Relaxed structures: P-6c2 BaTiSi3O9(0001) on P63mc GaN(0001)A

2 cells of BaTiSi3O9(0001) on 8 of GaN(0001)A, with [1-210] along [11-20]; the film is strained by −4.0% and −4.0% in the plane and +3.4% along its normal. The learned potential PET-MAD placed the film on the substrate, for up to three pairs of terminations. DFT then relaxed up to 6 Å on each side of the interface, with the rest of the substrate held and the rest of the film rigid, and the same atoms of each slab alone.

The interface (Ba8Ga72N72O72Si24Ti8), relaxed in r2SCAN+rVV10:
256
Lattice="6.3647 0 0 0 11.0241 0 0 0 57.6" pbc="T T F"
Ga 3.207 3.675 6.522
Ga 0.025 9.187 6.522
N 3.183 3.672 8.455
N 0.001 9.184 8.455
N 1.587 0.918 8.602
N 4.774 0.918 8.601
N 6.363 3.671 8.602
N 1.592 6.43 8.601
N 4.769 6.43 8.602
N 3.181 9.183 8.602
Ga 3.182 1.805 9.047
Ga 6.363 1.836 8.995
Ga 1.565 4.607 9.045
Ga 4.8 4.608 9.048
Ga 3.181 7.348 8.995
Ga 6.364 7.317 9.047
Ga 1.617 10.12 9.048
Ga 4.747 10.119 9.045
N 0.001 1.837 11.059
N 3.183 1.847 11.055
N 1.601 4.588 11.055
N 4.766 4.588 11.056
N 3.183 7.349 11.059
N 0.001 7.359 11.055
N 1.584 10.1 11.056
N 4.783 10.1 11.055
Ga 1.589 0.92 11.627
Ga 4.778 0.92 11.627
Ga 0.001 3.671 11.627
Ga 1.596 6.433 11.627
Ga 4.771 6.433 11.627
Ga 3.184 9.183 11.627
Ga 3.183 3.675 11.652
Ga 0.001 9.187 11.652
N 1.591 0.919 13.611
N 4.774 0.919 13.611
N 0 3.675 13.611
N 3.182 3.675 13.611
N 1.591 6.431 13.611
N 4.774 6.431 13.611
N 0 9.187 13.611
N 3.182 9.187 13.611
Ga 0 1.837 14.25
Ga 3.182 1.837 14.25
Ga 1.591 4.593 14.25
Ga 4.774 4.593 14.25
Ga 0 7.349 14.25
Ga 3.182 7.349 14.25
Ga 1.591 10.105 14.25
Ga 4.774 10.105 14.25
N 0 1.837 16.202
N 3.182 1.837 16.202
N 1.591 4.593 16.202
N 4.774 4.593 16.202
N 0 7.349 16.202
N 3.182 7.349 16.202
N 1.591 10.105 16.202
N 4.774 10.105 16.202
Ga 1.591 0.919 16.841
Ga 4.774 0.919 16.841
Ga 0 3.675 16.841
Ga 3.182 3.675 16.841
Ga 1.591 6.431 16.841
Ga 4.774 6.431 16.841
Ga 0 9.187 16.841
Ga 3.182 9.187 16.841
N 1.591 0.919 18.794
N 4.774 0.919 18.794
N 0 3.675 18.794
N 3.182 3.675 18.794
N 1.591 6.431 18.794
N 4.774 6.431 18.794
N 0 9.187 18.794
N 3.182 9.187 18.794
Ga 0 1.837 19.433
Ga 3.182 1.837 19.433
Ga 1.591 4.593 19.433
Ga 4.774 4.593 19.433
Ga 0 7.349 19.433
Ga 3.182 7.349 19.433
Ga 1.591 10.105 19.433
Ga 4.774 10.105 19.433
N 0 1.837 21.385
N 3.182 1.837 21.385
N 1.591 4.593 21.385
N 4.774 4.593 21.385
N 0 7.349 21.385
N 3.182 7.349 21.385
N 1.591 10.105 21.385
N 4.774 10.105 21.385
Ga 1.591 0.919 22.024
Ga 4.774 0.919 22.024
Ga 0 3.675 22.024
Ga 3.182 3.675 22.024
Ga 1.591 6.431 22.024
Ga 4.774 6.431 22.024
Ga 0 9.187 22.024
Ga 3.182 9.187 22.024
N 1.591 0.919 23.977
N 4.774 0.919 23.977
N 0 3.675 23.977
N 3.182 3.675 23.977
N 1.591 6.431 23.977
N 4.774 6.431 23.977
N 0 9.187 23.977
N 3.182 9.187 23.977
Ga 0 1.837 24.616
Ga 3.182 1.837 24.616
Ga 1.591 4.593 24.616
Ga 4.774 4.593 24.616
Ga 0 7.349 24.616
Ga 3.182 7.349 24.616
Ga 1.591 10.105 24.616
Ga 4.774 10.105 24.616
N 4.774 10.111 26.55
N 3.212 1.842 26.571
N 6.353 1.859 26.571
N 1.572 4.595 26.567
N 4.764 4.579 26.558
N 0.022 7.35 26.587
N 3.178 7.352 26.559
N 1.581 10.088 26.566
Ga 1.59 0.931 27.064
Ga 4.768 6.415 27.121
Ga 3.152 3.708 27.235
Ga 3.217 9.188 27.217
Ga 6.32 9.198 27.215
Ga 4.803 0.884 27.252
Ga 6.362 3.708 27.299
Ga 1.627 6.394 27.267
N 1.613 0.909 29.018
N 4.786 6.438 29.053
N 3.199 9.222 29.138
N 4.808 0.883 29.233
N 3.127 3.667 29.177
N 6.291 3.689 29.232
N 1.642 6.437 29.242
N 6.331 9.198 29.233
Ga 1.595 10.073 29.346
Ga 3.235 1.843 29.359
Ga 0.04 7.342 29.387
Ga 0.021 1.853 29.613
Ga 4.693 4.609 29.717
Ga 3.223 7.406 29.681
Ba 1.565 4.552 31.271
Ba 4.717 9.992 31.317
O 0.687 1.599 31.392
O 4.311 5.028 31.507
O 3.686 7.664 31.461
Ti 4.283 6.43 32.718
Ti 1.122 1.172 33.022
O 5.243 7.929 33.526
O 2.083 10.708 33.542
O 1.97 2.618 33.707
O 2.744 6.271 33.702
O 5.907 0.858 33.811
O 5.419 5.341 33.845
Si 5.922 8.02 34.992
O 2.743 8.631 34.955
O 0.243 9.505 35.034
Si 1.8 9.945 34.989
Si 2.756 2.638 35.139
O 5.904 3.135 35.114
Si 5.038 4.516 35.135
Si 2.343 7.05 35.071
O 3.854 1.451 35.151
Si 5.455 1.593 35.189
O 3.469 4.064 35.197
O 0.747 6.934 35.191
O 5.043 7.926 36.344
O 2.103 10.778 36.336
O 1.853 2.451 36.435
O 2.902 6.42 36.434
O 6.008 0.917 36.517
O 5.339 5.204 36.55
Ti 1.261 1.023 37.588
Ba 1.26 4.7 37.592
Ti 4.443 6.535 37.588
Ba 4.443 10.213 37.592
O 2.808 0.943 38.739
O 0.56 2.402 38.739
O 3.596 5.24 38.742
O 5.99 6.455 38.739
O 3.743 7.914 38.739
O 0.414 10.752 38.742
O 4.903 1.399 40.12
Si 3.286 1.608 40.119
Si 6.111 2.485 40.118
O 2.939 3.196 40.118
O 5.477 3.987 40.117
Si 3.932 4.489 40.119
O 1.72 6.911 40.12
Si 0.103 7.12 40.119
Si 2.928 7.997 40.118
O 6.122 8.709 40.118
O 2.294 9.499 40.117
Si 0.749 10.001 40.119
O 2.807 0.939 41.496
O 0.562 2.402 41.495
O 3.595 5.238 41.498
O 5.99 6.451 41.496
O 3.744 7.915 41.495
O 0.413 10.75 41.498
Ti 1.26 1.023 42.649
Ti 4.442 6.535 42.649
Ba 1.26 4.702 42.653
Ba 4.443 10.214 42.653
O 6.078 0.943 43.8
O 1.959 2.403 43.8
O 5.292 5.245 43.804
O 2.895 6.455 43.8
O 5.141 7.915 43.8
O 2.109 10.757 43.804
O 3.982 1.397 45.179
Si 5.599 1.61 45.179
Si 2.775 2.485 45.179
O 5.945 3.198 45.176
O 3.409 3.987 45.177
Si 4.953 4.491 45.179
O 0.8 6.909 45.179
Si 2.417 7.122 45.179
Si 5.957 7.997 45.179
O 2.763 8.71 45.176
O 0.227 9.499 45.177
Si 1.77 10.003 45.179
O 6.11 0.843 46.483
O 1.887 2.417 46.532
O 5.411 5.298 46.485
O 5.066 7.998 46.524
O 2.186 10.776 46.538
O 2.886 6.415 46.571
Ti 4.514 6.501 47.545
Ti 1.236 0.976 47.712
Ba 4.428 10.465 47.903
Ba 1.374 4.5 48.097
O 6.154 6.738 48.625
O 4.077 5.08 48.721
O 0.732 10.216 48.664
O 6.318 1.731 48.842
O 2.659 1.583 48.917
O 3.54 7.846 49.004
Si 2.436 7.972 50.074
Si 4.57 4.605 50.203
Si 6.137 7.057 50.187
Si 0.538 9.971 50.242
Si 2.897 2.217 50.443
O 5.85 3.632 50.361
Si 6.116 1.865 50.489
O 1.435 6.805 50.531
O 5.931 8.638 50.534
O 3.18 3.866 50.645
O 2.066 9.377 50.726
O 4.381 1.629 50.853
O 5.091 6.049 50.928
O 6.29 0.19 50.985
O 1.392 2.129 51.082
